Relaxed structures from a DFT study of the reaction CCHCHCHCCHCHC* → CCHCHCHC* + CHCHC* on Rh(111) precovered with 4.0 N per nm²

They can include metastable forms and reference structures, such as a clean host or a free molecule. Learned potentials proposed many of the starting structures, and made any amorphous part.

A slab (N4Rh64), relaxed in rev-vdW-DF2 with the first 32 atoms held:
68
Lattice="10.7803 0 0 -5.3901 9.336 0 0 0 25" pbc="T T F"
Rh 0 1.556 6
Rh 2.695 1.556 6
Rh 5.39 1.556 6
Rh 8.085 1.556 6
Rh -1.347 3.89 6
Rh 1.347 3.89 6
Rh 4.043 3.89 6
Rh 6.738 3.89 6
Rh -2.695 6.224 6
Rh 0 6.224 6
Rh 2.695 6.224 6
Rh 5.39 6.224 6
Rh -4.043 8.558 6
Rh -1.348 8.558 6
Rh 1.348 8.558 6
Rh 4.043 8.558 6
Rh 1.347 0.778 8.2
Rh 4.043 0.778 8.2
Rh 6.738 0.778 8.2
Rh 9.433 0.778 8.2
Rh 0 3.112 8.2
Rh 2.695 3.112 8.2
Rh 5.39 3.112 8.2
Rh 8.085 3.112 8.2
Rh -1.347 5.446 8.2
Rh 1.347 5.446 8.2
Rh 4.043 5.446 8.2
Rh 6.738 5.446 8.2
Rh -2.695 7.78 8.2
Rh 0 7.78 8.2
Rh 2.695 7.78 8.2
Rh 5.39 7.78 8.2
Rh 6.738 2.333 10.328
Rh 2.683 4.675 10.322
Rh 2.698 0.001 10.356
Rh 5.402 0.005 10.357
Rh 8.079 0.007 10.368
Rh 10.775 0.003 10.363
Rh 1.352 2.34 10.375
Rh 4.041 2.347 10.373
Rh 9.423 2.335 10.368
Rh 0.002 4.676 10.377
Rh 5.378 4.662 10.373
Rh 8.086 4.655 10.357
Rh -1.349 7.003 10.357
Rh 1.342 6.997 10.377
Rh 4.04 6.995 10.375
Rh 6.738 6.999 10.356
Rh 2.679 1.492 12.535
Rh 0 1.559 12.548
Rh 5.437 6.27 12.535
Rh -4.034 8.553 12.529
Rh 4.04 8.556 12.548
Rh 8.138 1.525 12.604
Rh 5.347 1.566 12.598
Rh 1.338 3.848 12.613
Rh -1.297 3.886 12.636
Rh 4.05 3.886 12.584
Rh 6.708 3.922 12.598
Rh 2.727 6.253 12.613
Rh 1.375 8.516 12.636
Rh -2.752 6.214 12.65
Rh -1.368 8.612 12.65
Rh -0.061 6.259 12.793
N 6.743 2.331 13.617
N 2.698 4.666 13.641
N -1.506 5.368 13.787
N -0.012 7.956 13.787
